Relaxed structures from a DFT study of an adatom of Ni on free-standing monolayer GaS

They can include metastable forms and reference structures, such as a clean host or a free molecule. Learned potentials proposed many of the starting structures, and made any amorphous part.

A slab (Ga72NiS72, charge -2), relaxed in r2SCAN+rVV10:
145
Lattice="21.4627 0 0 -10.7314 18.5873 0 0 0 21" pbc="T T F"
S -8.789 17.467 7.97
S 0 2.144 8.055
S -1.792 5.209 8.124
S 5.325 17.535 8.123
S 8.876 17.516 8.054
S 3.562 2.049 8.223
S 7.148 2.065 8.179
S 10.728 2.065 8.18
S 14.31 2.062 8.19
S 1.787 5.163 8.223
S 5.359 5.157 8.185
S 8.94 5.164 8.18
S 12.52 5.164 8.181
S 16.101 5.164 8.19
S -3.58 8.265 8.186
S 0.005 8.267 8.187
S 3.577 8.262 8.18
S 7.153 8.263 8.186
S 10.729 8.264 8.181
S 14.307 8.265 8.18
S -5.36 11.356 8.174
S -1.786 11.36 8.181
S 1.79 11.358 8.184
S 5.365 11.36 8.18
S 8.945 11.369 8.185
S 12.517 11.366 8.179
S -7.148 14.445 8.216
S -3.57 14.453 8.177
S 0.001 14.455 8.181
S 3.575 14.45 8.187
S 7.154 14.46 8.222
S 10.739 14.479 8.223
S -5.351 17.556 8.216
S -1.783 17.552 8.174
S 1.784 17.555 8.186
S 17.899 2.058 8.263
Ga -10.615 18.521 9.007
Ga 7.166 0 9.263
Ga -1.743 3.094 9.301
Ga 1.731 3.063 9.288
Ga 5.348 3.085 9.267
Ga 8.934 3.093 9.253
Ga 12.526 3.091 9.253
Ga 16.104 3.094 9.281
Ga -3.546 6.182 9.256
Ga -0.033 6.184 9.262
Ga 3.57 6.195 9.267
Ga 7.143 6.191 9.255
Ga 10.731 6.197 9.251
Ga 14.318 6.195 9.254
Ga -5.361 9.296 9.254
Ga -1.787 9.29 9.255
Ga 1.788 9.292 9.259
Ga 5.358 9.299 9.256
Ga 8.942 9.307 9.255
Ga 12.521 9.305 9.253
Ga -7.148 12.383 9.264
Ga -3.577 12.392 9.255
Ga 0.002 12.391 9.255
Ga 3.579 12.394 9.259
Ga 7.151 12.399 9.267
Ga 10.734 12.415 9.267
Ga -8.931 15.547 9.289
Ga -5.357 15.485 9.272
Ga -1.788 15.49 9.255
Ga 1.793 15.49 9.255
Ga 5.36 15.525 9.262
Ga 8.945 15.558 9.288
Ga -7.197 18.549 9.29
Ga 0.001 18.582 9.254
Ga 3.605 18.568 9.256
Ga 7.181 18.55 9.3
Ga 20.53 0.538 11.053
Ga 17.968 0.009 11.74
Ga 19.708 3.022 11.741
Ga 5.338 3.078 11.699
Ga 8.929 3.091 11.689
Ga 12.517 3.09 11.689
Ga 16.085 3.105 11.71
Ga -3.544 6.177 11.699
Ga -0.033 6.176 11.706
Ga 3.567 6.196 11.698
Ga 7.142 6.189 11.692
Ga 10.73 6.197 11.687
Ga 14.314 6.202 11.689
Ga -5.359 9.294 11.689
Ga -1.786 9.29 11.692
Ga 1.787 9.29 11.695
Ga 5.357 9.298 11.692
Ga 8.942 9.307 11.692
Ga 12.519 9.308 11.689
Ga -7.146 12.387 11.693
Ga -3.576 12.391 11.694
Ga 0.001 12.39 11.692
Ga 3.579 12.394 11.695
Ga 7.149 12.4 11.698
Ga 10.735 12.425 11.7
Ga -5.362 15.487 11.705
Ga -1.788 15.489 11.694
Ga 1.793 15.489 11.692
Ga 5.366 15.527 11.706
Ga -3.569 18.582 11.693
Ga 0.003 18.581 11.689
Ga 3.61 18.568 11.699
Ga 1.705 3.042 11.75
Ga -8.95 15.609 11.755
Ga 8.949 15.589 11.751
Ga -7.262 18.533 11.756
S -7.139 14.429 12.745
S -5.334 17.555 12.745
S 3.568 2.054 12.762
S 7.152 2.065 12.769
S 10.722 2.065 12.76
S 14.284 2.059 12.768
S 17.834 2.095 12.797
S -1.797 5.198 12.825
S 1.791 5.183 12.753
S 5.363 5.159 12.768
S 8.941 5.164 12.76
S 12.516 5.165 12.757
S 16.09 5.187 12.768
S -3.579 8.266 12.759
S 0.001 8.269 12.764
S 3.58 8.268 12.773
S 7.153 8.261 12.758
S 10.73 8.262 12.76
S 14.304 8.27 12.76
S -5.356 11.349 12.77
S -1.786 11.359 12.764
S 1.788 11.359 12.766
S 5.36 11.352 12.773
S 8.945 11.363 12.768
S 12.519 11.361 12.769
S -3.563 14.448 12.773
S 7.137 14.444 12.753
S 0.001 14.454 12.764
S 3.57 14.451 12.764
S 10.736 14.47 12.763
S 5.332 17.544 12.825
S -1.775 17.551 12.77
S 1.783 17.553 12.759
S 0.023 2.133 13.003
S -8.804 17.474 13.03
S 8.895 17.501 13.004
Ni -10.672 18.552 12.985

A slab (Ga72NiS72, charge -2), relaxed in r2SCAN+rVV10:
145
Lattice="21.4627 0 0 -10.7314 18.5873 0 0 0 21" pbc="T T F"
S 17.831 2.014 7.86
S 10.736 2.06 7.944
S -1.778 5.25 7.855
S 8.935 5.154 7.948
S 12.522 5.158 7.931
S 7.147 8.247 7.949
S -3.577 8.297 7.932
S 10.728 8.254 7.933
S 14.311 8.26 7.924
S -5.366 11.379 7.923
S -1.78 11.377 7.942
S 8.942 11.352 7.946
S 12.519 11.362 7.935
S -7.156 14.473 7.94
S -3.572 14.47 7.946
S 3.598 2.036 7.955
S -0.025 2.065 8.009
S 7.152 2.062 7.97
S 14.319 2.063 7.986
S 1.769 5.137 8.028
S 5.347 5.144 7.982
S 16.111 5.152 7.966
S 3.57 8.246 7.974
S 0.009 8.272 7.964
S 1.797 11.364 7.953
S 5.368 11.353 7.952
S 0.012 14.467 7.953
S 3.589 14.461 7.955
S 7.168 14.459 7.969
S 10.725 14.464 7.964
S -5.371 17.559 7.98
S -1.782 17.561 7.958
S 1.805 17.558 7.959
S 5.395 17.555 8.021
S -8.964 17.583 8.065
S 8.961 17.574 8.089
Ga 7.151 0 9.048
Ga 10.742 0.001 9.03
Ga 8.943 3.085 9.028
Ga 12.522 3.096 9.025
Ga 16.152 3.072 9.047
Ga 19.565 3.162 8.97
Ga -3.542 6.211 9.001
Ga 7.136 6.176 9.032
Ga 10.731 6.184 9.009
Ga 14.317 6.189 9.008
Ga -5.366 9.311 8.998
Ga -1.776 9.303 9.021
Ga 1.784 9.293 9.04
Ga 5.357 9.281 9.029
Ga 8.937 9.282 9.013
Ga 12.523 9.289 9
Ga -7.153 12.409 9.005
Ga -3.574 12.403 9.009
Ga 0.009 12.398 9.022
Ga 3.583 12.395 9.026
Ga 7.156 12.39 9.027
Ga 10.731 12.396 9.02
Ga -5.368 15.498 9.034
Ga -1.783 15.497 9.025
Ga 1.803 15.496 9.032
Ga 3.585 0.022 9.117
Ga 17.898 0.055 9.126
Ga 5.341 3.071 9.08
Ga -0.021 6.174 9.084
Ga 3.552 6.169 9.071
Ga -8.944 15.492 9.052
Ga 5.38 15.48 9.055
Ga 8.949 15.488 9.085
Ga 3.591 18.585 9.062
Ga -0.001 0.077 9.195
Ga 1.807 3.039 9.151
Ga -1.283 3.493 11.257
Ga -3.563 6.237 11.44
Ga 10.734 6.182 11.446
Ga 14.318 6.188 11.44
Ga -5.369 9.318 11.432
Ga 8.939 9.275 11.449
Ga 12.525 9.283 11.436
Ga -7.144 12.393 11.441
Ga -3.576 12.408 11.445
Ga 7.154 0 11.487
Ga 10.748 0.001 11.468
Ga 5.298 3.037 11.522
Ga 8.948 3.081 11.462
Ga 12.532 3.093 11.455
Ga 16.21 3.072 11.495
Ga 1.181 3.279 11.488
Ga 3.555 6.168 11.507
Ga 7.136 6.17 11.467
Ga -0.017 6.251 11.531
Ga -1.785 9.326 11.46
Ga 1.789 9.314 11.477
Ga 5.358 9.282 11.464
Ga 0.008 12.404 11.46
Ga 3.582 12.397 11.462
Ga 7.153 12.375 11.464
Ga 10.738 12.377 11.456
Ga 8.949 15.446 11.519
Ga -8.915 15.458 11.477
Ga -5.361 15.499 11.47
Ga -1.78 15.497 11.461
Ga 1.804 15.497 11.471
Ga 5.375 15.474 11.485
Ga 3.609 18.585 11.496
Ga 3.577 0.076 11.562
Ga 17.946 0.095 11.578
Ga 0.006 0.066 11.654
S 7.189 2.063 12.545
S 10.747 2.065 12.537
S 14.312 2.084 12.516
S 8.951 5.158 12.525
S 12.525 5.167 12.522
S 16.105 5.186 12.5
S -3.599 8.322 12.513
S 3.58 8.277 12.546
S 7.157 8.25 12.529
S 10.737 8.252 12.514
S 14.312 8.264 12.507
S 5.365 11.348 12.535
S 8.948 11.334 12.526
S 12.533 11.34 12.512
S -5.364 11.37 12.517
S -1.792 11.396 12.527
S 1.798 11.387 12.541
S -7.125 14.419 12.545
S 3.575 14.445 12.549
S -3.564 14.458 12.53
S 0.009 14.466 12.534
S 5.369 17.509 12.546
S -1.768 17.552 12.54
S 1.796 17.554 12.549
S 3.615 2.062 12.632
S 5.371 5.152 12.553
S -1.841 5.332 12.616
S 1.773 5.251 12.626
S -0.003 8.372 12.577
S 7.144 14.407 12.568
S 10.756 14.406 12.561
S -8.892 17.458 12.562
S -5.336 17.53 12.559
S 8.934 17.459 12.628
Ni 19.75 1.76 12.696
S 17.66 1.968 12.886
S 0.361 1.779 13.145

A slab (Ga72NiS72, charge -2, net moment 2 μB), relaxed in r2SCAN+rVV10:
145
Lattice="21.4627 0 0 -10.7314 18.5873 0 0 0 21" pbc="T T F"
S 5.211 17.473 7.722
S 8.985 17.543 7.931
S 3.562 2.068 8.03
S 7.149 2.066 8
S 10.739 2.065 7.99
S 14.346 2.072 8.048
S 17.895 2.085 7.963
S 1.786 5.15 8.024
S 5.366 5.162 8.001
S 8.95 5.164 7.991
S 12.533 5.157 7.993
S 16.116 5.164 8.032
S -3.576 8.249 8.016
S -0.008 8.246 8.003
S 3.575 8.257 7.994
S 7.16 8.263 7.988
S 10.741 8.264 7.996
S 14.316 8.261 7.998
S -1.804 11.348 7.998
S 1.773 11.343 7.978
S -5.376 11.359 8.01
S 5.369 11.363 7.976
S 8.947 11.367 7.988
S 12.52 11.37 8.001
S -0.029 14.445 7.972
S 3.545 14.426 7.953
S -7.175 14.47 8.023
S -3.6 14.457 8.002
S 7.176 14.479 8.027
S 1.747 17.549 7.958
S -5.39 17.56 8.015
S -1.813 17.554 7.988
S -1.79 5.133 8.086
S 10.716 14.48 8.077
S -8.979 17.577 8.096
S -0.033 2.058 8.162
Ga 7.028 18.486 8.843
Ga 3.565 12.385 9.046
Ga 1.772 15.488 9.03
Ga 5.333 15.531 8.995
Ga 3.602 18.551 9.024
Ga 3.56 0.009 9.123
Ga 1.782 3.098 9.149
Ga 5.358 3.095 9.083
Ga 8.952 3.093 9.063
Ga 12.543 3.09 9.08
Ga -0.004 6.183 9.11
Ga 3.571 6.192 9.079
Ga 7.161 6.197 9.064
Ga 10.752 6.19 9.064
Ga 14.33 6.185 9.083
Ga 17.886 6.185 9.134
Ga -5.361 9.285 9.083
Ga -1.794 9.28 9.083
Ga 1.776 9.285 9.065
Ga 5.366 9.302 9.055
Ga 8.951 9.304 9.062
Ga 12.535 9.3 9.071
Ga -7.161 12.403 9.087
Ga -3.586 12.39 9.075
Ga -0.012 12.385 9.056
Ga 7.156 12.406 9.064
Ga 10.729 12.398 9.09
Ga -8.952 15.507 9.144
Ga -5.385 15.496 9.09
Ga -1.803 15.487 9.061
Ga -3.593 18.585 9.074
Ga -0.008 18.58 9.057
Ga 19.595 3.047 9.237
Ga 16.163 3.069 9.186
Ga 8.927 15.575 9.156
Ga 10.639 18.567 9.223
Ga 17.574 0.259 11.186
Ga 5.358 15.549 11.439
Ga 5.376 3.099 11.519
Ga 8.96 3.093 11.499
Ga 12.552 3.087 11.512
Ga 0.003 6.206 11.54
Ga 3.584 6.206 11.515
Ga 7.168 6.201 11.499
Ga 10.756 6.189 11.501
Ga 14.348 6.168 11.515
Ga -5.358 9.283 11.521
Ga -1.792 9.284 11.522
Ga 1.787 9.304 11.501
Ga 5.372 9.309 11.492
Ga 8.952 9.307 11.499
Ga 12.539 9.294 11.507
Ga -7.156 12.401 11.525
Ga -3.579 12.391 11.511
Ga -0.005 12.39 11.493
Ga 3.576 12.401 11.48
Ga 7.158 12.415 11.495
Ga 10.735 12.4 11.519
Ga -5.375 15.494 11.53
Ga -1.792 15.488 11.498
Ga 1.779 15.488 11.469
Ga -3.577 18.584 11.51
Ga 0.004 18.581 11.492
Ga 3.605 18.553 11.468
Ga 3.572 0.004 11.555
Ga 16.274 2.855 11.648
Ga 1.808 3.112 11.582
Ga 17.888 6.156 11.573
Ga -8.953 15.522 11.578
Ga 8.931 15.642 11.621
Ga 21.28 0.007 11.667
Ga 19.585 2.967 11.693
S 3.571 14.46 12.525
S 7.114 14.471 12.539
S 5.359 17.545 12.545
S 14.282 2.01 12.579
S 3.625 2.078 12.627
S 7.174 2.068 12.579
S 10.734 2.058 12.571
S 16.081 5.141 12.589
S -1.742 5.208 12.618
S 1.82 5.204 12.62
S 5.387 5.177 12.58
S 8.955 5.165 12.569
S 12.527 5.159 12.581
S -3.575 8.27 12.604
S 0.017 8.293 12.596
S 3.59 8.283 12.572
S 7.161 8.269 12.566
S 10.737 8.262 12.568
S 14.31 8.257 12.583
S -5.363 11.36 12.586
S -1.787 11.364 12.579
S 1.792 11.372 12.565
S 5.364 11.368 12.562
S 8.936 11.362 12.581
S 12.524 11.351 12.591
S 10.726 14.433 12.595
S -7.144 14.453 12.615
S -3.573 14.456 12.583
S -0.005 14.452 12.56
S 1.767 17.532 12.55
S -8.913 17.579 12.622
S -5.343 17.555 12.604
S -1.787 17.551 12.572
Ni 19.126 0.77 12.718
S 0.086 2.111 12.726
S 9.174 17.37 13.102
S 17.906 2.483 13.278

A slab (Ga72NiS72, charge -2), relaxed in HSE06:
145
Lattice="21.5908 0 0 -10.7954 18.6982 0 0 0 21" pbc="T T F"
S 17.936 2.028 7.873
S 10.8 2.071 7.948
S 12.593 5.187 7.937
S -1.796 5.287 7.85
S 10.788 8.301 7.937
S 14.391 8.307 7.926
S -3.604 8.35 7.926
S -5.403 11.45 7.92
S -1.793 11.446 7.937
S 1.806 11.431 7.948
S 8.993 11.418 7.949
S 12.589 11.429 7.937
S -7.202 14.562 7.945
S -3.596 14.558 7.945
S 3.612 2.049 7.985
S -0.032 2.077 8.015
S 7.191 2.072 7.981
S 14.406 2.075 7.997
S 1.777 5.167 8.029
S 5.377 5.168 7.995
S 8.985 5.183 7.955
S 16.201 5.177 7.974
S 0.006 8.322 7.96
S 3.59 8.291 7.977
S 7.187 8.292 7.954
S 5.399 11.418 7.953
S 3.609 14.546 7.953
S 7.21 14.544 7.969
S 0.011 14.554 7.951
S 10.788 14.551 7.968
S -5.406 17.666 7.99
S -1.795 17.665 7.962
S 1.814 17.662 7.961
S 5.427 17.66 8.026
S -9.021 17.694 8.086
S 9.015 17.683 8.106
Ga 10.805 -0.001 9.025
Ga 8.995 3.101 9.027
Ga 12.595 3.113 9.023
Ga 19.683 3.192 8.961
Ga 7.175 6.209 9.032
Ga 10.792 6.219 9.006
Ga 14.398 6.225 9.005
Ga -3.57 6.254 8.989
Ga 1.792 9.348 9.029
Ga 5.387 9.334 9.023
Ga 8.987 9.335 9.009
Ga 12.593 9.344 8.994
Ga -5.403 9.369 8.987
Ga -1.79 9.36 9.007
Ga -7.2 12.484 8.997
Ga -3.599 12.478 8.998
Ga 0.007 12.471 9.01
Ga 3.602 12.466 9.015
Ga 7.197 12.463 9.02
Ga 10.792 12.47 9.014
Ga -5.401 15.591 9.029
Ga -1.795 15.588 9.017
Ga 1.813 15.586 9.023
Ga 5.41 15.57 9.046
Ga 3.607 0.019 9.134
Ga 7.192 -0.002 9.05
Ga 18.002 0.055 9.129
Ga 5.375 3.085 9.096
Ga 16.25 3.089 9.057
Ga -0.024 6.212 9.073
Ga 3.569 6.203 9.069
Ga -9.001 15.587 9.053
Ga 9.001 15.578 9.081
Ga 3.611 18.693 9.058
Ga -0.005 0.085 9.208
Ga 1.807 3.06 9.158
Ga -1.365 3.52 11.286
Ga -5.408 9.38 11.444
Ga 9.005 3.095 11.485
Ga 12.608 3.108 11.477
Ga 16.31 3.091 11.531
Ga 1.103 3.332 11.486
Ga 3.568 6.197 11.529
Ga 7.173 6.202 11.492
Ga 10.795 6.217 11.467
Ga 14.4 6.224 11.462
Ga -3.596 6.294 11.451
Ga -0.026 6.295 11.542
Ga 5.387 9.333 11.483
Ga 8.988 9.328 11.469
Ga 12.595 9.338 11.453
Ga -1.799 9.385 11.471
Ga 1.797 9.369 11.49
Ga 7.194 12.448 11.482
Ga -7.191 12.467 11.457
Ga -3.599 12.48 11.458
Ga 0.007 12.476 11.472
Ga 3.601 12.465 11.476
Ga 10.798 12.452 11.475
Ga -8.968 15.548 11.502
Ga 9.002 15.54 11.537
Ga -5.389 15.585 11.49
Ga -1.791 15.586 11.478
Ga 1.813 15.585 11.486
Ga 5.4 15.555 11.5
Ga -3.595 18.694 11.515
Ga 0.016 18.695 11.488
Ga 3.622 18.69 11.516
Ga 3.616 0.071 11.604
Ga 18.021 0.073 11.609
Ga 5.333 3.041 11.563
Ga 0.03 0.065 11.694
S 14.396 2.09 12.53
S 9.003 5.186 12.539
S 12.597 5.196 12.535
S 16.202 5.222 12.515
S 7.196 8.298 12.541
S 10.798 8.301 12.525
S 14.394 8.314 12.515
S -3.629 8.386 12.519
S -5.399 11.44 12.524
S 5.394 11.414 12.542
S 8.998 11.4 12.536
S 12.604 11.407 12.521
S -1.804 11.465 12.532
S 1.806 11.453 12.546
S -3.582 14.537 12.539
S 0.009 14.548 12.541
S 7.248 2.068 12.566
S 10.816 2.073 12.55
S 5.398 5.18 12.569
S 1.766 5.285 12.635
S -1.865 5.399 12.621
S 3.596 8.324 12.553
S -0.007 8.428 12.58
S -7.167 14.501 12.556
S 3.592 14.523 12.557
S 7.185 14.493 12.577
S 10.815 14.492 12.574
S -8.934 17.553 12.589
S -5.353 17.618 12.581
S -1.773 17.649 12.553
S 5.382 17.595 12.563
S 8.986 17.577 12.618
S 1.803 17.652 12.561
S 3.674 2.046 12.684
S 17.748 1.942 12.911
Ni 19.858 1.922 12.881
S 0.37 1.793 13.15

A slab (Ga72NiS72, charge -2), relaxed in HSE06:
145
Lattice="21.5908 0 0 -10.7954 18.6982 0 0 0 21" pbc="T T F"
S -8.834 17.566 7.966
S 0 2.159 8.055
S -1.803 5.232 8.134
S 5.363 17.643 8.133
S 8.926 17.62 8.056
S 3.584 2.059 8.227
S 7.193 2.077 8.18
S 10.794 2.077 8.183
S 14.398 2.074 8.197
S 1.797 5.196 8.218
S 5.391 5.188 8.184
S 8.994 5.195 8.181
S 12.596 5.193 8.184
S 16.199 5.193 8.197
S -3.6 8.313 8.188
S 0.004 8.316 8.187
S 3.598 8.313 8.178
S 7.196 8.312 8.185
S 10.794 8.312 8.181
S 14.394 8.313 8.183
S -5.39 11.422 8.176
S -1.797 11.427 8.182
S 1.8 11.427 8.183
S 5.396 11.427 8.178
S 8.999 11.436 8.184
S 12.594 11.431 8.18
S -7.188 14.528 8.217
S -3.59 14.539 8.179
S 0.001 14.541 8.182
S 3.596 14.537 8.187
S 7.195 14.544 8.219
S 10.804 14.565 8.227
S -5.38 17.659 8.217
S -1.792 17.656 8.176
S 1.796 17.66 8.188
S 18.005 2.07 8.269
Ga -10.673 18.628 8.997
Ga 8.989 3.111 9.245
Ga 12.602 3.108 9.249
Ga 7.186 6.227 9.246
Ga 10.797 6.232 9.245
Ga 14.405 6.231 9.249
Ga -1.797 9.345 9.248
Ga 1.798 9.347 9.25
Ga -5.391 9.35 9.248
Ga 5.39 9.354 9.246
Ga 8.996 9.361 9.246
Ga 12.596 9.359 9.245
Ga -3.597 12.465 9.248
Ga 0.001 12.465 9.247
Ga 3.6 12.468 9.25
Ga -1.798 15.581 9.248
Ga 1.804 15.582 9.248
Ga 0.002 18.692 9.248
Ga 7.21 -0.001 9.257
Ga -1.751 3.093 9.306
Ga 1.741 3.085 9.276
Ga 5.381 3.103 9.258
Ga 16.202 3.112 9.281
Ga -3.564 6.217 9.251
Ga -0.034 6.22 9.254
Ga 3.59 6.233 9.256
Ga -7.189 12.455 9.257
Ga 7.193 12.473 9.256
Ga 10.799 12.487 9.258
Ga -8.979 15.639 9.283
Ga -5.388 15.577 9.267
Ga 5.392 15.618 9.254
Ga 8.995 15.649 9.278
Ga -7.237 18.656 9.283
Ga 3.629 18.677 9.251
Ga 7.241 18.667 9.307
Ga 20.666 0.534 11.072
Ga 5.373 3.099 11.714
Ga 8.984 3.111 11.706
Ga 12.592 3.109 11.708
Ga 16.182 3.123 11.735
Ga -3.566 6.219 11.718
Ga -0.032 6.217 11.722
Ga 3.588 6.236 11.711
Ga 7.185 6.228 11.706
Ga 10.795 6.234 11.705
Ga 14.4 6.239 11.708
Ga -1.797 9.347 11.709
Ga 1.797 9.348 11.71
Ga -5.391 9.351 11.707
Ga 5.389 9.354 11.707
Ga 8.995 9.363 11.707
Ga 12.594 9.363 11.706
Ga -7.188 12.462 11.711
Ga -3.597 12.466 11.711
Ga 0.001 12.465 11.708
Ga 3.599 12.469 11.71
Ga 7.189 12.473 11.711
Ga 10.799 12.496 11.715
Ga -5.395 15.58 11.725
Ga -1.799 15.581 11.711
Ga 1.802 15.581 11.709
Ga 5.395 15.618 11.723
Ga -3.591 18.692 11.71
Ga 0.002 18.692 11.707
Ga 3.626 18.677 11.718
Ga 18.062 0.004 11.766
Ga 1.72 3.069 11.761
Ga 19.824 3.054 11.765
Ga -9.002 15.705 11.774
Ga 8.998 15.675 11.762
Ga -7.306 18.642 11.774
S 3.591 2.069 12.765
S 7.196 2.078 12.777
S 10.785 2.077 12.77
S 14.369 2.071 12.781
S 17.945 2.106 12.81
S -1.808 5.239 12.839
S 1.803 5.219 12.761
S 5.395 5.192 12.774
S 8.994 5.195 12.767
S 12.591 5.196 12.768
S 16.187 5.219 12.781
S -3.6 8.32 12.77
S 0.001 8.322 12.773
S 3.601 8.319 12.779
S 7.195 8.311 12.765
S 10.793 8.312 12.767
S 14.389 8.32 12.77
S -5.387 11.418 12.78
S -1.796 11.428 12.773
S 1.798 11.428 12.774
S 5.391 11.42 12.779
S 8.996 11.43 12.774
S 12.594 11.428 12.777
S -7.181 14.514 12.756
S -3.583 14.534 12.782
S 0.001 14.54 12.773
S 3.589 14.536 12.774
S 7.177 14.528 12.761
S 10.799 14.554 12.766
S 5.355 17.645 12.839
S -5.364 17.66 12.756
S -1.786 17.655 12.78
S 1.79 17.657 12.771
S 0.024 2.154 12.988
S -8.853 17.577 13.034
S 8.94 17.601 12.99
Ni -10.746 18.669 13.019

A slab (Ga72NiS72, charge -2, net moment 2 μB), relaxed in HSE06:
145
Lattice="21.5908 0 0 -10.7954 18.6982 0 0 0 21" pbc="T T F"
S 5.215 17.549 7.634
S 17.997 2.114 7.935
S 3.558 14.497 7.925
S 9.038 17.644 7.894
S 1.752 17.651 7.931
S 3.573 2.081 8.027
S 7.188 2.079 7.992
S 10.804 2.08 7.975
S 14.443 2.091 8.045
S 1.79 5.174 8.024
S 5.394 5.191 7.997
S 9.002 5.195 7.981
S 12.609 5.19 7.982
S 16.213 5.19 8.045
S -3.597 8.297 8.011
S -0.012 8.29 7.997
S 3.594 8.3 7.99
S 7.202 8.309 7.979
S 10.804 8.312 7.987
S 14.401 8.313 7.989
S -5.407 11.426 8
S -1.815 11.412 7.989
S 1.781 11.403 7.963
S 5.402 11.425 7.963
S 9.002 11.432 7.976
S 12.594 11.439 7.991
S -3.623 14.542 7.989
S -0.033 14.527 7.953
S -7.217 14.556 8.011
S 7.228 14.563 8.016
S -5.425 17.664 8.003
S -1.826 17.659 7.97
S -1.805 5.147 8.124
S 10.775 14.57 8.076
S -9.047 17.686 8.11
S -0.051 2.067 8.193
Ga 7.022 18.581 8.755
Ga 5.356 15.622 8.944
Ga 9.007 3.111 9.043
Ga 7.202 6.231 9.048
Ga 10.817 6.225 9.046
Ga 1.782 9.337 9.049
Ga 5.398 9.353 9.039
Ga 9.003 9.359 9.044
Ga -0.011 12.457 9.033
Ga 3.583 12.452 9.02
Ga 7.199 12.477 9.043
Ga -1.812 15.581 9.035
Ga 1.782 15.579 8.997
Ga -0.006 18.69 9.029
Ga 3.638 18.651 8.977
Ga 3.58 0.009 9.108
Ga 1.787 3.116 9.146
Ga 5.386 3.112 9.068
Ga 12.621 3.109 9.06
Ga -0.004 6.22 9.11
Ga 3.587 6.223 9.068
Ga 14.415 6.224 9.068
Ga 17.987 6.226 9.138
Ga -5.392 9.34 9.068
Ga -1.807 9.333 9.071
Ga 12.609 9.356 9.052
Ga -7.204 12.476 9.068
Ga -3.607 12.463 9.056
Ga 10.791 12.472 9.071
Ga -9.004 15.596 9.127
Ga -5.416 15.587 9.07
Ga 8.975 15.687 9.139
Ga -3.614 18.694 9.052
Ga 16.273 3.07 9.195
Ga 10.674 18.669 9.222
Ga 19.68 3.045 9.261
Ga 17.737 0.286 11.103
Ga 5.384 15.652 11.414
Ga 3.659 18.659 11.441
Ga 5.407 3.116 11.53
Ga 9.016 3.11 11.503
Ga 12.631 3.107 11.515
Ga 3.6 6.237 11.529
Ga 7.209 6.236 11.507
Ga 10.82 6.224 11.507
Ga 14.427 6.221 11.522
Ga -5.387 9.341 11.532
Ga -1.801 9.343 11.535
Ga 1.796 9.361 11.509
Ga 5.403 9.364 11.499
Ga 9.004 9.362 11.505
Ga 12.612 9.354 11.512
Ga -7.195 12.472 11.53
Ga -3.597 12.466 11.516
Ga 0.001 12.468 11.494
Ga 3.598 12.475 11.478
Ga 7.203 12.491 11.498
Ga 10.8 12.472 11.524
Ga -5.398 15.585 11.534
Ga -1.795 15.583 11.497
Ga 1.796 15.585 11.459
Ga -3.586 18.693 11.512
Ga 0.015 18.691 11.488
Ga 3.619 0.003 11.561
Ga 1.817 3.13 11.6
Ga 0.001 6.249 11.56
Ga 17.999 6.206 11.598
Ga -8.989 15.601 11.583
Ga 8.983 15.739 11.635
Ga 16.379 2.892 11.693
Ga 10.667 18.664 11.702
Ga 19.635 2.935 11.75
S 0.003 14.543 12.549
S 3.596 14.548 12.505
S 7.15 14.567 12.522
S 1.795 17.641 12.526
S 5.417 17.652 12.498
S 14.371 2.011 12.564
S 3.645 2.086 12.633
S 7.22 2.078 12.574
S 10.802 2.068 12.563
S -1.749 5.246 12.619
S 1.828 5.23 12.633
S 5.418 5.205 12.582
S 9.008 5.194 12.566
S 12.601 5.19 12.58
S 16.165 5.204 12.595
S -3.595 8.336 12.616
S 3.61 8.331 12.57
S 7.203 8.318 12.565
S 10.8 8.312 12.564
S 14.391 8.319 12.585
S 0.02 8.351 12.604
S -5.392 11.431 12.584
S -1.792 11.439 12.575
S 1.806 11.443 12.561
S 5.397 11.439 12.555
S 8.989 11.431 12.578
S 12.6 11.423 12.589
S -7.174 14.532 12.617
S -3.585 14.544 12.577
S 10.796 14.519 12.587
S -8.923 17.666 12.628
S -5.357 17.657 12.603
S -1.786 17.656 12.564
S 0.06 2.093 12.684
Ni 19.016 0.723 12.927
S 9.295 17.48 13.11
S 17.985 2.617 13.366
